Relaxed structures: F-43m CdS(110) on F-43m InSb(110)

4 cells of CdS(110) on 3 of InSb(110), with [1-10] along [1-1-2]; the film is strained by −3.6% and −3.6% in the plane and +4.0% along its normal. The learned potential PET-MAD placed the film on the substrate, for up to three pairs of terminations. DFT then relaxed up to 6 Å on each side of the interface, with the rest of the substrate held and the rest of the film rigid, and the same atoms of each slab alone.

The interface (44 Cd, 30 In, 44 S and 30 Sb atoms), relaxed in r2SCAN+rVV10:
148
Lattice="4.6157 6.5275 0 -9.2313 6.5275 0 0 0 60.48" pbc="T T F"
Sb -4.616 5.098 7.741
Sb 0 5.098 7.741
Sb -4.616 11.625 7.741
In -2.311 3.734 8.558
In 2.305 3.734 8.558
In -2.311 10.262 8.558
In -4.609 6.472 10.242
In 0.006 6.472 10.242
In -4.609 13 10.242
Sb -6.917 8.11 10.336
Sb -2.302 8.11 10.336
Sb 2.314 8.11 10.336
In -2.308 3.264 12.611
In 2.308 3.264 12.611
Sb -4.616 4.896 12.611
Sb 0 4.896 12.611
In -2.308 9.791 12.611
Sb -4.616 11.423 12.611
In 0 0 14.919
Sb -2.308 1.632 14.919
In -4.616 6.527 14.919
In 0 6.527 14.919
Sb -6.924 8.159 14.919
Sb -2.308 8.159 14.919
In -2.308 3.264 17.226
In 2.308 3.264 17.226
Sb -4.616 4.896 17.226
Sb 0 4.896 17.226
In -2.308 9.791 17.226
Sb -4.616 11.423 17.226
In 0 0 19.534
Sb -2.308 1.632 19.534
In -4.616 6.527 19.534
In 0 6.527 19.534
Sb -6.924 8.159 19.534
Sb -2.308 8.159 19.534
In -2.308 3.264 21.842
In 2.308 3.264 21.842
Sb -4.616 4.896 21.842
Sb 0 4.896 21.842
In -2.308 9.791 21.842
Sb -4.616 11.423 21.842
In 0 0 24.15
Sb -2.308 1.632 24.15
In -4.616 6.527 24.15
In 0 6.527 24.15
Sb -6.924 8.159 24.15
Sb -2.308 8.159 24.15
In 2.261 3.459 26.387
Sb -4.58 4.789 26.362
In -2.327 9.814 26.373
Sb -4.579 11.46 26.441
In -2.295 3.141 26.507
Sb -0.107 4.957 26.528
Sb -6.688 8.119 28.47
In -9.036 6.579 28.725
In -0.237 6.802 28.712
Sb -2.566 8.29 28.66
In -4.471 6.176 28.782
Sb 2.423 8.007 28.825
S -6.171 8.826 30.828
Cd -3.63 9.512 30.899
Cd -1.838 3.218 30.995
S -1.223 5.661 30.972
S -3.779 12.063 30.983
Cd -5.837 6 31.097
S 0.271 9.417 31.278
Cd 0.721 7.101 31.821
Cd 1.809 3.152 32.881
Cd -2.568 6.437 33.05
S -0.547 2.372 33.069
Cd 4.429 6.407 33.127
S 2.019 5.635 33.262
S -2.861 8.94 33.254
S -4.992 5.851 33.438
Cd -0.549 9.897 33.571
S -6.392 9.095 35.221
Cd -1.463 3.153 35.298
S -1.602 5.666 35.303
Cd 0.796 6.362 35.359
S 0.761 8.879 35.431
Cd -3.958 9.672 35.389
S -3.894 12.199 35.357
Cd -6.198 6.627 35.477
S -0.453 2.416 37.499
Cd 1.941 3.171 37.501
S -5.069 5.68 37.499
S 1.855 5.68 37.499
Cd -2.674 6.435 37.501
Cd 4.249 6.435 37.501
S -2.761 8.944 37.499
Cd -0.367 9.699 37.501
Cd -1.52 3.171 39.656
S -1.607 5.68 39.655
Cd -6.136 6.435 39.656
Cd 0.787 6.435 39.656
S -6.223 8.944 39.655
S 0.701 8.944 39.655
Cd -3.828 9.699 39.656
S -3.915 12.207 39.655
S -0.453 2.416 41.81
Cd 1.941 3.171 41.812
S -5.069 5.68 41.81
S 1.855 5.68 41.81
Cd -2.674 6.435 41.812
Cd 4.249 6.435 41.812
S -2.761 8.944 41.81
Cd -0.367 9.699 41.812
Cd -1.52 3.171 43.967
S -1.607 5.68 43.965
Cd -6.136 6.435 43.967
Cd 0.787 6.435 43.967
S -6.223 8.944 43.965
S 0.701 8.944 43.965
Cd -3.828 9.699 43.967
S -3.915 12.207 43.965
S -0.453 2.416 46.12
Cd 1.941 3.171 46.122
S -5.069 5.68 46.12
S 1.855 5.68 46.12
Cd -2.674 6.435 46.122
Cd 4.249 6.435 46.122
S -2.761 8.944 46.12
Cd -0.367 9.699 46.122
Cd -1.56 3.202 48.219
Cd -6.176 6.466 48.219
Cd 0.748 6.466 48.219
Cd -3.868 9.73 48.219
S -1.646 5.711 48.311
S -6.262 8.975 48.311
S 0.662 8.975 48.311
S -3.954 12.238 48.311
S -0.455 2.419 50.342
S -5.07 5.683 50.342
S 1.853 5.683 50.342
S -2.762 8.947 50.342
Cd 1.937 3.176 50.544
Cd -2.679 6.439 50.544
Cd 4.245 6.44 50.544
Cd -0.371 9.703 50.544
Cd -1.882 3.431 52.072
Cd -6.497 6.695 52.072
Cd 0.426 6.695 52.072
Cd -4.19 9.959 52.072
S -1.729 5.772 52.758
S -6.345 9.036 52.758
S 0.579 9.036 52.758
S -4.037 12.299 52.758

The strained slab of F-43m CdS(110) alone (44 Cd and 44 S atoms), relaxed in r2SCAN+rVV10:
88
Lattice="4.6157 6.5275 0 -9.2313 6.5275 0 0 0 35.84" pbc="T T F"
S -1.714 5.777 6.973
S -6.332 9.035 6.973
S 0.59 9.042 6.975
S -4.027 12.301 6.974
Cd -1.867 3.435 7.652
Cd -6.484 6.692 7.652
Cd 0.442 6.702 7.652
Cd -4.174 9.959 7.65
Cd 1.947 3.177 9.185
Cd -2.665 6.443 9.186
Cd 4.256 6.44 9.189
Cd -0.358 9.707 9.19
S -0.447 2.421 9.386
S -5.059 5.688 9.387
S 1.862 5.685 9.385
S -2.752 8.951 9.386
S -1.642 5.711 11.421
S -6.257 8.976 11.42
S 0.667 8.974 11.422
S -3.949 12.239 11.422
Cd -1.554 3.201 11.509
Cd -6.169 6.466 11.509
Cd 0.754 6.463 11.508
Cd -3.862 9.729 11.509
S -0.448 2.418 13.609
Cd 1.947 3.173 13.61
S -5.064 5.682 13.609
S 1.86 5.682 13.609
Cd -2.669 6.437 13.61
Cd 4.254 6.437 13.61
S -2.756 8.946 13.609
Cd -0.361 9.701 13.61
Cd -1.515 3.173 15.766
S -1.602 5.682 15.764
Cd -6.131 6.437 15.766
Cd 0.793 6.437 15.766
S -6.218 8.946 15.764
S 0.706 8.946 15.764
Cd -3.823 9.701 15.766
S -3.91 12.21 15.764
S -0.448 2.418 17.919
Cd 1.947 3.173 17.921
S -5.064 5.682 17.919
S 1.86 5.682 17.919
Cd -2.669 6.437 17.921
Cd 4.254 6.437 17.921
S -2.756 8.946 17.919
Cd -0.361 9.701 17.921
Cd -1.515 3.173 20.076
S -1.602 5.682 20.074
Cd -6.131 6.437 20.076
Cd 0.793 6.437 20.076
S -6.218 8.946 20.074
S 0.706 8.946 20.074
Cd -3.823 9.701 20.076
S -3.91 12.21 20.074
S -0.448 2.418 22.23
Cd 1.947 3.173 22.231
S -5.064 5.682 22.23
S 1.86 5.682 22.23
Cd -2.669 6.437 22.231
Cd 4.254 6.437 22.231
S -2.756 8.946 22.23
Cd -0.361 9.701 22.231
Cd -1.555 3.204 24.328
Cd -6.171 6.468 24.328
Cd 0.753 6.468 24.328
Cd -3.863 9.732 24.328
S -1.641 5.713 24.42
S -6.257 8.977 24.42
S 0.667 8.977 24.42
S -3.949 12.241 24.42
S -0.449 2.421 26.452
S -5.065 5.685 26.452
S 1.858 5.685 26.452
S -2.757 8.949 26.452
Cd 1.942 3.178 26.653
Cd -2.674 6.442 26.653
Cd 4.25 6.442 26.653
Cd -0.366 9.705 26.653
Cd -1.877 3.434 28.181
Cd -6.492 6.697 28.181
Cd 0.431 6.697 28.181
Cd -4.184 9.961 28.181
S -1.724 5.774 28.867
S -6.34 9.038 28.867
S 0.584 9.038 28.867
S -4.032 12.301 28.867
